Relaxed crystal structures

SrUO4 (Pbcm), relaxed in r2SCAN:
{"group": "Pbcm", "cell": {"a": 5.513, "b": 7.98, "c": 8.149}, "sites": [["Sr", "4d", 0.477, 0.1991, 0.25], ["U", "4a", 0, 0, 0], ["O", "4c", 0.1719, 0.25, 0], ["O", "4d", 0.1375, 0.5334, 0.25], ["O", "8e", 0.3008, 0.5808, 0.5799]]}

Sr3Mo4O13 (I4/mmm), relaxed in r2SCAN:
{"group": "I4/mmm", "cell": {"a": 3.893, "c": 33.578}, "sites": [["Sr", "2b", 0, 0, 0.5], ["Sr", "4e", 0, 0, 0.374], ["Mo", "4e", 0, 0, 0.0603], ["Mo", "4e", 0, 0, 0.1887], ["O", "2a", 0, 0, 0], ["O", "8g", 0, 0.5, 0.0587], ["O", "4e", 0, 0, 0.1178], ["O", "8g", 0, 0.5, 0.1767], ["O", "4e", 0, 0, 0.238]]}
